Relaxed point defects in YTaO4 (C2/c)

Each is one defect in a periodic cell, named by the atoms that it adds and removes. Nearby atoms may have rearranged, and its site needn't be the most stable one. Unless it was free, the lattice is the bulk crystal's, which may come from another functional.

One interstitial S atom (O40STa10Y10, charge +2), loosely relaxed in r2SCAN:
61
Lattice="7.1906 5.4835 3.8354 7.1906 -5.4835 3.8354 3.0937 5.4835 -7.6791" pbc="T T T"
O 3.929 5.142 -6.598
O 5.533 3.201 -5.061
O 5.821 5.864 -4.932
Ta 4.149 4.426 -4.82
Y 7.581 4.053 -4.627
O 2.746 3.224 -4.434
O 10.842 7.827 -3.172
O 7.348 2.28 -3.112
O 11.292 5.181 -3.094
Y 9.455 1.433 -2.906
Ta 9.448 6.644 -2.913
Ta 5.972 1.054 -2.822
O 11.552 2.293 -2.665
O 7.578 5.168 -2.73
O 8.048 7.836 -2.632
O 4.565 2.229 -2.501
O 9.242 3.208 -1.317
Y 11.356 4.024 -1.291
O 9.551 5.852 -1.162
O 5.938 0.129 -1.071
Y 7.888 -1.463 -1.041
Y 4.321 4.048 -0.97
Ta 7.816 4.373 -0.972
Ta 14.792 4.387 -0.973
O 9.489 0.383 -0.856
O 2.532 0.345 -0.849
O 5.981 5.797 -0.836
O 13.038 5.851 -0.799
O 13.373 3.196 -0.669
O 6.433 3.159 -0.621
O 4.054 2.343 0.595
O 11.244 5.123 0.679
O 11.4 -0.201 0.81
O 10.952 2.555 0.794
O 14.964 5.145 0.82
O 7.888 5.209 0.803
Ta 2.694 1.104 0.908
Y 13.182 1.446 0.927
Y 9.642 6.999 0.919
O 7.889 -0.306 1.048
Ta 9.535 0.99 0.978
Y 6.13 1.492 0.971
O 4.516 -0.231 1.095
O 8.275 2.308 1.325
S 10.547 4.002 1.53
O 9.404 -2.27 2.497
O 5.914 3.207 2.517
O 13.051 3.017 2.557
Ta 7.979 -1.127 2.843
O 9.806 0.343 2.751
Y 8.008 4.058 2.897
O 6.239 0.344 3.015
O 6.578 -2.293 3.225
Ta 11.77 3.941 3.549
O 10.029 3.153 3.581
O 14.75 2.35 4.48
Ta 13.416 1.073 4.75
O 11.539 -0.273 4.935
Y 9.81 1.415 4.878
O 12.022 2.488 4.982
O 13.472 0.382 6.554

One interstitial S atom (O40STa10Y10, charge +4), loosely relaxed in r2SCAN:
61
Lattice="7.1906 5.4835 3.8354 7.1906 -5.4835 3.8354 3.0937 5.4835 -7.6791" pbc="T T T"
O 4.027 5.112 -6.601
O 5.589 3.138 -5.01
O 5.947 5.849 -4.98
Y 7.613 4.106 -4.818
Ta 4.195 4.363 -4.8
O 2.773 3.237 -4.408
O 10.951 7.858 -3.186
Y 9.676 1.244 -3.014
O 11.155 5.157 -3.039
Ta 9.531 6.711 -3.043
Ta 5.817 0.888 -2.908
O 7.445 2.289 -2.767
O 7.6 5.202 -2.849
O 11.565 2.333 -2.579
O 4.691 2.305 -2.495
O 8.046 7.712 -2.453
O 8.941 3.45 -1.293
S 7.726 2.492 -1.217
O 6.146 0.358 -1.093
O 9.647 5.986 -1.149
Y 7.851 -1.458 -0.98
Y 11.329 4.043 -1.009
Y 4.294 4.095 -0.979
Ta 14.847 4.295 -1.004
Ta 7.83 5.306 -0.952
O 9.495 0.414 -0.863
O 12.983 5.77 -0.91
O 2.618 0.344 -0.797
O 6.641 3.504 -0.761
O 13.393 3.164 -0.695
O 10.981 2.353 0.54
O 4.184 2.362 0.632
O 14.91 5.142 0.741
O 4.526 -0.336 0.846
O 11.495 -0.29 0.816
Ta 2.752 1.182 0.949
Y 13.083 1.534 0.865
O 8.143 5.128 0.9
Ta 9.695 1.056 0.968
Y 6.181 1.339 1.044
Y 9.745 7.011 1.037
O 7.897 -0.431 1.103
O 11.405 5.161 1.067
O 8.262 2.24 1.282
O 12.913 3.227 2.503
O 9.452 -2.345 2.587
O 5.95 3.029 2.711
O 9.835 0.278 2.773
Y 8.093 3.992 2.844
Ta 8.012 -1.178 2.879
Ta 11.504 4.357 2.924
O 6.239 0.274 2.97
O 6.618 -2.46 3.07
O 13.201 0.507 3.054
O 10.148 3.132 3.198
O 14.816 2.153 4.311
Y 9.868 1.43 4.784
O 11.693 -0.306 4.93
Ta 13.295 1.225 4.946
O 11.901 2.385 5.155
O 13.575 0.24 6.573

One interstitial S atom (O40STa10Y10, charge -1, atomic moments summing to 0.8 μB), loosely relaxed in r2SCAN:
61
Lattice="7.1906 5.4835 3.8354 7.1906 -5.4835 3.8354 3.0937 5.4835 -7.6791" pbc="T T T"
O 3.95 5.173 -6.579
O 5.496 3.155 -5.032
O 5.935 5.813 -4.961
Y 7.613 4.07 -4.815
Ta 4.127 4.403 -4.794
O 2.764 3.165 -4.468
O 7.361 2.336 -3.209
O 10.848 7.774 -3.244
O 11.204 5.117 -3.022
Ta 5.968 1.164 -2.902
Y 9.476 1.474 -2.878
Ta 9.46 6.572 -2.911
O 7.638 5.177 -2.773
O 11.589 2.333 -2.647
O 8.101 7.809 -2.607
O 4.544 2.295 -2.513
O 9.166 3.223 -1.375
O 6.122 0.432 -1.127
O 9.598 5.839 -1.109
Y 7.91 -1.406 -0.999
Y 4.279 4.032 -0.953
Y 11.287 4.016 -1.01
Ta 7.794 4.423 -0.973
Ta 14.814 4.38 -0.973
O 9.484 0.303 -0.862
O 2.548 0.408 -0.839
O 6.083 5.835 -0.82
O 12.975 5.806 -0.813
O 13.43 3.18 -0.691
O 6.412 3.215 -0.611
O 11.076 2.128 0.098
O 4.087 2.335 0.614
O 11.465 -0.365 0.846
O 4.603 -0.28 0.828
O 8.002 5.155 0.827
O 14.999 5.185 0.778
Ta 2.693 1.131 0.941
Y 6.189 1.473 0.944
Y 13.156 1.501 0.922
Y 9.647 6.925 0.937
Ta 9.674 1.081 0.961
O 7.843 -0.319 1.053
O 11.274 5.11 1.08
O 8.329 2.332 1.308
O 13.146 3.426 2.325
O 9.375 -2.365 2.488
O 5.934 3.202 2.511
S 11.024 2.16 2.654
Ta 8.007 -1.129 2.836
O 9.658 0.132 2.759
Y 7.991 4.089 2.889
Ta 11.589 4.444 2.856
O 6.209 0.347 2.978
O 6.588 -2.297 3.244
O 9.976 3.561 3.766
O 14.732 2.335 4.441
Ta 13.358 1.13 4.81
O 11.559 -0.314 4.933
Y 9.813 1.442 4.883
O 11.984 2.302 5.28
O 13.575 0.355 6.575

One interstitial S atom (O40STa10Y10, charge +1, atomic moments summing to 0.8 μB), loosely relaxed in r2SCAN:
61
Lattice="7.1906 5.4835 3.8354 7.1906 -5.4835 3.8354 3.0937 5.4835 -7.6791" pbc="T T T"
O 3.994 5.121 -6.623
O 5.548 3.146 -5.158
O 5.901 5.802 -4.954
Ta 4.13 4.309 -4.861
Y 7.609 4.05 -4.814
O 2.748 3.114 -4.486
O 7.358 2.291 -3.273
O 10.873 7.817 -3.196
Y 9.468 1.407 -2.961
O 11.247 5.152 -3.028
Ta 5.964 1.12 -2.911
Ta 9.484 6.613 -2.91
O 7.612 5.239 -2.826
O 8.102 7.83 -2.587
O 4.57 2.302 -2.538
O 11.552 2.298 -2.544
O 9.19 3.293 -1.677
O 6.164 0.382 -1.116
O 9.53 5.814 -1.105
Y 7.837 -1.439 -1.004
Y 11.374 4.076 -0.999
Ta 14.829 4.398 -1.005
Ta 7.658 4.67 -0.966
O 9.594 0.203 -0.909
Y 4.273 4.01 -0.939
O 12.975 5.813 -0.864
O 6.047 5.92 -0.851
O 2.527 0.365 -0.829
O 13.425 3.189 -0.682
O 6.378 3.299 -0.661
S 8.774 2.776 -0.058
O 11.13 2.216 0.622
O 4.073 2.324 0.632
O 11.439 -0.401 0.807
O 4.517 -0.303 0.815
O 14.965 5.143 0.782
Ta 9.82 0.871 0.921
Y 13.221 1.504 0.885
O 7.887 5.321 0.871
Ta 2.67 1.117 0.954
Y 6.136 1.44 0.954
Y 9.658 6.952 0.959
O 7.951 -0.313 1.061
O 11.335 5.133 1.07
O 8.295 2.212 1.606
O 9.394 -2.321 2.543
O 5.942 3.211 2.502
O 12.927 3.211 2.496
O 9.87 0.276 2.776
Ta 8.01 -1.104 2.862
Y 8.032 4.087 2.904
Ta 11.531 4.392 2.866
O 6.242 0.356 2.985
O 6.621 -2.313 3.143
O 10.138 3.216 3.22
O 14.747 2.399 4.437
Ta 13.361 1.212 4.819
Y 9.881 1.461 4.766
O 11.592 -0.288 4.902
O 11.939 2.37 5.113
O 13.486 0.387 6.575

One interstitial S atom (O40STa10Y10, charge +3, atomic moments summing to 0.8 μB), loosely relaxed in r2SCAN:
61
Lattice="7.1906 5.4835 3.8354 7.1906 -5.4835 3.8354 3.0937 5.4835 -7.6791" pbc="T T T"
O 3.945 5.145 -6.621
O 5.545 3.109 -5.175
O 5.844 5.786 -4.976
Ta 4.13 4.252 -4.916
Y 7.588 4.051 -4.829
O 2.726 3.091 -4.518
O 7.374 2.321 -3.197
O 10.872 7.825 -3.227
O 4.253 5.007 -3.054
O 11.254 5.17 -3.041
Ta 5.982 1.116 -2.905
Y 9.431 1.398 -2.914
Ta 9.473 6.614 -2.925
O 7.579 5.204 -2.838
O 11.531 2.334 -2.574
O 8.069 7.803 -2.61
O 4.581 2.29 -2.526
O 9.199 3.102 -1.217
O 6.157 0.35 -1.117
Y 11.521 4.144 -1.086
O 9.49 5.749 -1.14
Y 7.78 -1.481 -1.028
Ta 14.875 4.387 -1.012
Ta 7.57 4.711 -0.978
O 9.483 0.179 -0.912
Y 4.303 3.951 -0.912
O 13.038 5.83 -0.886
O 6.013 5.926 -0.867
O 2.507 0.368 -0.835
O 13.457 3.17 -0.699
O 6.478 3.258 -0.595
S 9.258 3.333 0.323
O 10.938 2.122 0.488
O 4.076 2.319 0.639
O 4.481 -0.304 0.798
Y 13.185 1.502 0.85
O 14.958 5.127 0.778
Ta 9.818 0.614 0.924
Ta 2.65 1.133 0.941
Y 6.11 1.409 0.921
O 7.817 5.353 0.891
Y 9.65 6.954 0.945
O 11.367 5.14 1.042
O 7.954 -0.308 1.114
O 8.45 2.225 1.061
O 12.86 3.181 2.429
O 9.394 -2.334 2.538
O 6.002 3.202 2.468
O 9.889 0.228 2.791
Ta 11.507 4.398 2.842
Ta 7.984 -1.165 2.9
O 6.234 0.349 2.984
Y 7.989 4.149 2.957
O 10.07 3.211 3.08
O 6.574 -2.326 3.209
O 14.712 2.415 4.456
Y 9.893 1.471 4.732
Ta 13.327 1.221 4.838
O 11.625 -0.292 4.9
O 11.913 2.404 5.072
O 13.455 0.406 6.605

One interstitial Al atom (AlO40Ta10Y10, charge +3), loosely relaxed in r2SCAN:
61
Lattice="7.1906 5.4835 3.8354 7.1906 -5.4835 3.8354 3.0937 5.4835 -7.6791" pbc="T T T"
O 3.983 5.127 -6.601
O 5.519 3.096 -5.089
O 5.918 5.753 -4.987
Y 7.572 4.005 -4.838
Ta 4.086 4.295 -4.839
O 2.667 3.114 -4.538
O 7.404 2.33 -3.191
O 10.877 7.773 -3.214
O 11.309 5.082 -3.054
Ta 5.979 1.168 -2.905
Y 9.458 1.365 -2.886
Ta 9.459 6.602 -2.886
O 7.61 5.082 -2.718
O 11.512 2.329 -2.581
O 8.04 7.773 -2.558
O 4.567 2.33 -2.55
O 9.303 3.043 -1.191
O 6.096 0.397 -1.097
O 9.63 5.753 -1.147
Y 7.775 -1.461 -0.968
Y 4.317 4.054 -0.965
Ta 7.914 4.254 -1.008
O 9.467 0.287 -0.864
Y 11.346 4.003 -0.933
Ta 14.833 4.295 -0.933
O 2.538 0.396 -0.831
O 13.001 5.753 -0.785
O 13.4 3.095 -0.685
O 6.41 3.238 -0.625
O 4.066 2.329 0.621
O 11.394 -0.418 0.748
Y 13.287 1.336 0.75
O 7.852 5.164 0.722
O 14.935 5.128 0.829
O 4.527 -0.235 0.875
Ta 9.611 1.041 0.9
O 11.161 2.188 0.904
Y 9.663 6.98 0.899
Ta 2.653 1.168 0.977
Y 6.163 1.496 1.008
O 11.298 5.25 1.03
O 7.971 -0.32 1.184
O 8.307 2.314 1.282
O 9.415 -2.245 2.531
O 5.968 3.114 2.608
O 12.77 3.291 2.551
O 10.166 0.654 2.806
Ta 7.911 -1.23 2.914
O 12.85 0.654 2.936
Al 11.508 1.989 2.873
Y 8.049 4.021 2.874
Ta 11.507 4.736 2.87
O 6.522 -2.441 3.097
O 6.193 0.269 3.054
O 10.245 3.292 3.188
O 14.708 2.315 4.462
Ta 13.405 1.04 4.843
O 11.854 2.187 4.835
O 11.621 -0.419 4.994
Y 9.727 1.335 4.993
O 13.549 0.287 6.607

One interstitial Al atom (AlO40Ta10Y10, charge +1), loosely relaxed in r2SCAN:
61
Lattice="7.1906 5.4835 3.8354 7.1906 -5.4835 3.8354 3.0937 5.4835 -7.6791" pbc="T T T"
O 3.974 5.179 -6.525
O 5.574 3.138 -5.085
O 5.856 5.818 -4.889
Y 7.597 4.11 -4.827
Ta 4.145 4.311 -4.801
O 2.75 3.111 -4.464
O 10.902 7.849 -3.167
O 11.326 5.209 -3.049
Ta 9.433 6.685 -2.909
Ta 5.967 1.097 -2.788
Y 9.444 1.489 -2.783
O 7.586 5.197 -2.82
O 7.431 2.514 -2.733
O 11.545 2.35 -2.577
O 8.023 7.854 -2.581
O 4.525 2.205 -2.451
Y 11.462 4.126 -1.155
O 9.533 5.851 -1.221
Ta 7.718 4.258 -1.13
Y 7.83 -1.475 -0.963
O 9.348 3.242 -0.981
O 6.369 0.393 -0.911
Y 4.292 3.97 -0.87
Ta 14.805 4.376 -0.918
O 9.508 0.198 -0.841
O 2.506 0.487 -0.803
O 6.092 5.78 -0.794
O 13.036 5.843 -0.782
O 13.409 3.178 -0.608
O 6.351 3.2 -0.456
O 10.939 2.159 0.649
O 4.068 2.384 0.739
O 8.208 4.793 0.806
O 15.021 5.211 0.811
O 11.439 -0.443 0.855
O 4.441 -0.226 0.859
O 10.851 4.84 0.854
Y 9.625 6.86 0.908
Ta 9.677 0.747 1.003
Ta 2.702 1.133 0.981
Y 6.181 1.466 1.039
Y 13.126 1.457 0.976
Al 9.655 3.492 0.979
O 7.932 -0.428 1.166
O 8.399 2.167 1.305
O 12.907 3.272 2.426
O 9.395 -2.34 2.544
O 5.946 3.195 2.628
Ta 11.745 4.685 2.746
O 9.924 0.25 2.838
O 10.055 3.424 2.833
Ta 7.998 -1.201 2.953
O 6.241 0.333 3.031
Y 7.943 4.148 3.068
O 6.542 -2.32 3.268
O 14.742 2.227 4.44
Ta 13.286 1.124 4.815
Y 9.877 1.501 4.775
O 11.58 -0.302 4.985
O 11.938 2.366 5.069
O 13.586 0.396 6.571

One interstitial Al atom (AlO40Ta10Y10, charge -1), loosely relaxed in r2SCAN:
61
Lattice="7.1906 5.4835 3.8354 7.1906 -5.4835 3.8354 3.0937 5.4835 -7.6791" pbc="T T T"
O 3.959 5.162 -6.571
O 5.506 3.159 -5.176
O 5.843 5.802 -4.863
Ta 4.139 4.36 -4.824
Y 7.578 3.976 -4.686
O 2.757 3.154 -4.437
O 7.254 2.194 -3.242
O 10.871 7.792 -3.237
O 11.298 5.157 -3.058
Y 9.313 1.414 -2.895
Ta 9.439 6.59 -2.877
Ta 5.793 0.906 -2.828
O 11.574 2.308 -2.664
O 7.75 5.199 -2.695
O 8.071 7.808 -2.542
O 4.542 2.226 -2.426
O 9.251 3.151 -1.634
Y 11.319 4.008 -1.172
O 9.689 5.884 -1.1
Y 7.852 -1.462 -0.967
Ta 14.742 4.375 -0.982
O 9.519 0.238 -0.862
O 6.416 0.404 -0.907
Y 4.436 4.015 -0.919
O 13.004 5.729 -0.902
O 2.593 0.487 -0.775
Ta 8.026 4.352 -0.816
O 13.384 3.099 -0.675
O 6.541 3.251 -0.434
O 10.965 2.24 0.552
O 4.129 2.378 0.669
O 11.446 -0.393 0.841
O 14.903 5.042 0.82
O 4.485 -0.213 0.986
Ta 9.677 0.813 0.983
Ta 2.751 1.153 1.004
Y 13.185 1.45 0.978
Y 6.228 1.487 1.038
O 11.164 5 0.971
O 7.853 5.343 0.989
Y 9.612 6.971 0.982
O 7.962 -0.359 1.14
Al 9.902 3.576 1.15
O 8.456 2.265 1.314
O 12.932 3.275 2.426
O 9.457 -2.266 2.518
O 5.914 3.187 2.582
O 9.936 0.315 2.808
Ta 7.996 -1.189 2.918
O 10.094 3.437 2.933
Ta 11.817 4.683 2.919
O 6.289 0.305 3.02
O 13.143 0.424 3.006
Y 7.874 4.149 3.033
O 6.592 -2.365 3.174
O 14.71 2.389 4.446
Ta 13.341 1.129 4.782
Y 9.897 1.469 4.791
O 11.575 -0.326 4.909
O 11.929 2.354 5.113
O 13.381 0.348 6.615

One interstitial Al atom (AlO40Ta10Y10, charge -3), loosely relaxed in r2SCAN:
61
Lattice="7.1906 5.4835 3.8354 7.1906 -5.4835 3.8354 3.0937 5.4835 -7.6791" pbc="T T T"
O 4.032 5.279 -6.617
O 5.45 3.233 -5.186
Ta 3.942 4.52 -4.763
O 5.865 5.887 -4.848
Y 7.451 3.979 -4.688
O 2.702 3.181 -4.338
O 7.233 2.185 -3.238
O 10.818 7.841 -3.218
O 11.212 5.208 -3.011
Y 9.307 1.46 -2.923
Ta 9.426 6.584 -2.876
Ta 5.762 0.894 -2.832
O 4.5 5.057 -2.844
O 11.598 2.378 -2.67
O 7.758 5.228 -2.71
O 8.072 7.831 -2.529
O 4.523 2.195 -2.374
O 9.241 3.211 -1.697
Y 11.279 4.035 -1.146
O 9.652 5.917 -1.068
Y 7.822 -1.44 -0.964
O 9.355 0.277 -1.019
Ta 14.725 4.363 -0.986
O 6.368 0.391 -0.897
Y 4.419 4.01 -0.866
O 12.971 5.742 -0.917
O 2.662 0.487 -0.784
Ta 8.021 4.363 -0.801
O 6.025 5.902 -0.78
O 13.363 3.122 -0.651
O 6.522 3.261 -0.448
O 11.006 2.192 0.52
O 4.148 2.372 0.716
O 14.847 5.042 0.8
Ta 9.889 0.644 0.924
O 4.467 -0.235 0.989
Ta 2.736 1.156 1.025
Y 13.208 1.437 1.009
Y 6.329 1.502 1.026
O 11.14 4.971 0.966
O 7.878 5.321 1.035
Y 9.604 6.967 1.005
O 7.994 -0.388 1.129
Al 9.827 3.444 1.127
O 8.465 2.232 1.233
O 12.898 3.268 2.442
O 9.438 -2.288 2.542
O 5.924 3.216 2.584
Ta 8.017 -1.132 2.921
O 9.849 0.263 2.876
O 10.071 3.417 2.914
Ta 11.778 4.696 2.913
O 6.308 0.365 3.002
O 6.578 -2.296 3.146
Y 7.893 4.17 3.073
O 14.702 2.379 4.452
Ta 13.336 1.143 4.818
Y 9.833 1.547 4.826
O 11.581 -0.306 4.926
O 11.91 2.353 5.116
O 13.384 0.363 6.633

One interstitial Al atom (AlO40Ta10Y10, charge -2, atomic moments summing to 0.8 μB), loosely relaxed in r2SCAN:
61
Lattice="7.1906 5.4835 3.8354 7.1906 -5.4835 3.8354 3.0937 5.4835 -7.6791" pbc="T T T"
O 4.032 5.292 -6.611
O 5.476 3.238 -5.156
O 5.89 5.901 -4.858
Ta 3.937 4.496 -4.771
Y 7.49 4.048 -4.72
O 2.695 3.171 -4.33
O 7.27 2.232 -3.261
O 10.815 7.858 -3.202
O 11.211 5.217 -3.009
Ta 5.914 1.018 -2.875
Y 9.42 1.467 -2.922
O 4.492 5.051 -2.857
Ta 9.432 6.59 -2.877
O 11.595 2.398 -2.657
O 7.758 5.225 -2.697
O 8.071 7.839 -2.549
O 4.556 2.187 -2.388
O 9.232 3.205 -1.692
Y 11.268 4.061 -1.116
O 9.652 5.92 -1.061
Y 7.807 -1.463 -0.976
O 9.329 0.267 -1.03
O 6.245 0.351 -0.994
Ta 14.735 4.353 -0.989
Y 4.415 4.015 -0.866
O 12.942 5.79 -0.87
O 2.656 0.458 -0.76
Ta 8.022 4.373 -0.799
O 6.022 5.88 -0.767
O 13.354 3.144 -0.65
O 6.53 3.236 -0.497
O 10.997 2.177 0.518
O 4.157 2.368 0.714
O 14.835 5.081 0.792
Ta 9.884 0.626 0.907
O 4.487 -0.241 0.989
Ta 2.728 1.181 1.032
Y 13.205 1.43 1.016
Y 6.327 1.499 0.997
O 11.203 4.964 1.047
O 7.863 5.31 1.037
Y 9.627 6.947 1.019
O 7.966 -0.386 1.111
Al 9.807 3.411 1.123
O 8.451 2.223 1.223
O 9.439 -2.296 2.548
O 12.889 3.215 2.471
O 5.925 3.213 2.569
Ta 8.028 -1.12 2.914
O 9.837 0.255 2.862
O 10.047 3.361 2.93
O 6.292 0.378 2.999
Ta 11.692 4.581 2.985
O 6.587 -2.284 3.145
Y 7.877 4.176 3.071
O 14.716 2.368 4.462
Ta 13.339 1.153 4.817
Y 9.825 1.551 4.819
O 11.54 -0.301 4.946
O 11.905 2.366 5.107
O 13.38 0.373 6.636

One interstitial Al atom (AlO40Ta10Y10, atomic moments summing to 0.8 μB), loosely relaxed in r2SCAN:
61
Lattice="7.1906 5.4835 3.8354 7.1906 -5.4835 3.8354 3.0937 5.4835 -7.6791" pbc="T T T"
O 4.018 5.187 -6.538
O 5.563 3.153 -5.1
O 5.898 5.832 -4.903
Y 7.595 4.115 -4.826
Ta 4.131 4.335 -4.777
O 2.76 3.106 -4.439
O 10.882 7.85 -3.163
O 4.364 5.05 -2.983
O 11.266 5.222 -3.024
Ta 9.421 6.669 -2.897
Ta 5.972 1.103 -2.802
Y 9.462 1.495 -2.788
O 7.595 5.199 -2.811
O 7.438 2.518 -2.743
O 11.565 2.353 -2.588
O 8.03 7.865 -2.567
O 4.521 2.19 -2.448
O 9.498 5.847 -1.196
Y 11.46 4.1 -1.139
Ta 7.723 4.262 -1.122
O 9.339 3.228 -0.993
Y 7.847 -1.462 -0.944
O 9.531 0.199 -0.877
O 6.356 0.402 -0.925
Y 4.277 3.976 -0.89
Ta 14.812 4.385 -0.922
O 2.529 0.471 -0.819
O 6.09 5.789 -0.789
O 13.022 5.841 -0.787
O 13.425 3.184 -0.611
O 6.339 3.212 -0.468
O 10.998 2.182 0.603
O 4.068 2.384 0.72
O 4.445 -0.234 0.847
O 8.203 4.786 0.812
O 15.016 5.223 0.808
O 10.826 4.82 0.857
Y 9.618 6.848 0.91
Ta 9.685 0.728 1.007
Ta 2.715 1.119 0.972
Y 6.207 1.472 1.039
Y 13.109 1.465 0.973
Al 9.664 3.429 0.985
O 7.83 -0.427 1.178
O 8.348 2.19 1.336
O 12.921 3.278 2.441
O 9.381 -2.35 2.521
O 5.941 3.204 2.625
Ta 11.749 4.686 2.735
O 10.071 3.396 2.848
Ta 8.008 -1.182 2.941
O 9.887 0.225 2.876
O 6.199 0.35 3.04
Y 7.955 4.126 3.057
O 6.547 -2.305 3.278
O 14.739 2.222 4.438
Ta 13.285 1.123 4.817
Y 9.857 1.507 4.775
O 11.583 -0.299 4.983
O 11.934 2.359 5.083
O 13.595 0.393 6.572

One interstitial Al atom (AlO40Ta10Y10, charge +2, atomic moments summing to 0.8 μB), loosely relaxed in r2SCAN:
61
Lattice="7.1906 5.4835 3.8354 7.1906 -5.4835 3.8354 3.0937 5.4835 -7.6791" pbc="T T T"
O 3.963 5.215 -6.517
O 5.563 3.159 -5.106
O 5.889 5.838 -4.895
Y 7.619 4.125 -4.78
Ta 4.133 4.312 -4.799
O 2.731 3.141 -4.432
O 7.453 2.425 -3.106
O 10.861 7.866 -3.145
O 11.272 5.214 -3.041
Ta 6.085 1.197 -2.875
Ta 9.434 6.652 -2.894
Y 9.509 1.487 -2.819
O 7.645 5.212 -2.772
O 11.566 2.385 -2.586
O 8.031 7.851 -2.594
O 4.576 2.209 -2.501
O 6.09 0.32 -1.133
Y 11.44 4.135 -1.134
O 9.572 5.891 -1.144
Y 7.814 -1.503 -0.988
O 9.327 3.281 -0.988
Ta 7.762 4.444 -0.992
O 9.462 0.223 -0.865
Y 4.332 3.981 -0.893
Ta 14.809 4.359 -0.947
O 12.959 5.874 -0.767
O 2.564 0.408 -0.735
O 6.07 5.802 -0.74
O 6.453 3.166 -0.589
O 13.397 3.185 -0.607
O 10.941 2.174 0.656
O 4.114 2.371 0.711
O 11.458 -0.424 0.841
O 14.992 5.201 0.796
O 4.493 -0.263 0.895
O 8.325 4.819 0.919
Ta 9.666 0.746 0.978
Ta 2.712 1.171 1.012
Y 6.207 1.456 0.972
Y 13.128 1.456 0.983
Al 9.671 3.481 0.985
O 11.006 4.817 1.032
Y 9.672 6.884 0.978
O 7.878 -0.425 1.119
O 8.393 2.175 1.29
O 9.419 -2.341 2.549
O 12.888 3.167 2.532
O 5.94 3.19 2.553
O 9.874 0.225 2.821
Ta 8.014 -1.177 2.921
O 10.003 3.282 2.93
Ta 11.58 4.447 2.949
O 6.248 0.354 3.015
Y 7.894 4.139 3.092
O 6.582 -2.328 3.218
O 14.764 2.212 4.458
Ta 13.252 1.206 4.835
Y 9.827 1.488 4.774
O 11.536 -0.275 4.992
O 11.882 2.434 5.049
O 13.566 0.396 6.559

One interstitial Mg atom (MgO40Ta10Y10), loosely relaxed in r2SCAN:
61
Lattice="7.1906 5.4835 3.8354 7.1906 -5.4835 3.8354 3.0937 5.4835 -7.6791" pbc="T T T"
O 3.955 5.183 -6.54
O 5.521 3.154 -5.153
O 5.847 5.817 -4.889
Y 7.566 4.019 -4.755
Ta 4.139 4.354 -4.8
O 2.747 3.148 -4.455
O 10.884 7.828 -3.193
O 7.304 2.277 -3.098
O 11.309 5.198 -3.063
Ta 9.448 6.646 -2.912
Ta 5.802 0.941 -2.813
Y 9.347 1.481 -2.816
O 7.625 5.17 -2.789
O 11.539 2.329 -2.592
O 8.044 7.812 -2.575
O 4.535 2.247 -2.436
Y 11.455 4.087 -1.177
O 9.582 5.876 -1.174
O 9.277 3.266 -1.137
Y 7.838 -1.469 -0.963
Ta 7.768 4.403 -1.015
Ta 14.797 4.385 -0.959
O 6.387 0.379 -0.927
Y 4.33 3.998 -0.91
O 13.106 5.782 -0.902
O 9.502 0.246 -0.841
O 2.536 0.457 -0.803
O 6.105 5.851 -0.806
O 13.421 3.146 -0.649
O 6.43 3.22 -0.533
O 10.998 2.186 0.577
O 4.083 2.373 0.691
O 8.178 4.98 0.843
O 15.013 5.092 0.81
O 11.456 -0.414 0.854
O 4.442 -0.232 0.919
O 11.138 5.037 0.884
Y 9.655 6.939 0.939
Ta 9.678 0.86 0.982
Ta 2.704 1.135 0.978
Y 6.199 1.464 1.021
Y 13.138 1.461 0.96
Mg 9.745 3.633 1.043
O 7.935 -0.409 1.147
O 8.373 2.201 1.332
O 12.932 3.246 2.434
O 9.415 -2.319 2.554
O 5.951 3.2 2.573
O 9.915 0.276 2.801
Ta 7.996 -1.183 2.92
Ta 11.766 4.647 2.852
O 6.24 0.324 3.021
O 10.108 3.379 3.027
Y 7.947 4.115 3.073
O 6.562 -2.326 3.25
O 14.758 2.271 4.467
Y 9.9 1.533 4.72
Ta 13.314 1.14 4.83
O 11.654 -0.304 4.914
O 11.963 2.375 5.078
O 13.566 0.384 6.588

One interstitial Mg atom (MgO40Ta10Y10, charge -2), loosely relaxed in r2SCAN:
61
Lattice="7.1906 5.4835 3.8354 7.1906 -5.4835 3.8354 3.0937 5.4835 -7.6791" pbc="T T T"
O 4.052 5.14 -6.642
O 5.487 3.104 -5.046
O 5.872 5.744 -4.952
Y 7.674 3.965 -4.836
Ta 4.091 4.38 -4.833
O 2.716 3.118 -4.552
O 7.383 2.264 -3.267
O 10.899 7.84 -3.217
Ta 5.781 1.082 -2.914
Y 9.428 1.483 -2.932
O 11.171 5.221 -2.911
Ta 9.492 6.648 -2.906
O 7.558 5.091 -2.775
O 8.032 7.786 -2.592
O 11.553 2.304 -2.536
O 4.502 2.33 -2.405
O 9.228 3.133 -1.254
O 9.444 5.837 -1.133
Y 7.817 -1.419 -1.019
O 6.296 0.522 -1.038
Ta 7.873 4.362 -1.027
O 9.561 0.244 -0.918
O 2.532 0.52 -0.872
Y 11.316 3.925 -0.902
Y 4.337 4.077 -0.925
Ta 14.835 4.32 -0.928
O 13.063 5.64 -0.854
O 13.428 3.079 -0.679
O 6.412 3.299 -0.575
O 4.039 2.393 0.635
O 11.416 -0.47 0.812
Y 13.224 1.362 0.764
O 11.094 2.1 0.771
O 15.037 5.093 0.801
O 7.869 5.162 0.774
O 4.45 -0.167 0.874
O 11.074 5.238 0.874
Y 9.628 6.993 0.888
O 7.647 -0.381 0.967
Ta 9.425 0.843 0.996
Ta 2.686 1.117 0.952
Y 6.144 1.503 0.99
O 8.265 2.247 1.37
O 9.439 -2.192 2.441
O 12.861 3.373 2.4
O 5.997 3.19 2.575
Mg 11.416 2.028 2.771
Y 8.16 4.063 2.845
Ta 11.73 4.849 2.754
Ta 8.174 -0.922 2.861
O 6.162 0.416 3.037
O 10.073 0.51 2.967
O 12.963 0.595 2.953
O 6.656 -2.229 3.116
O 10.216 3.443 3.18
O 14.718 2.303 4.35
Ta 13.393 1.092 4.832
O 11.698 -0.365 4.986
Y 9.763 1.397 5.025
O 11.901 2.264 4.968
O 13.589 0.373 6.607
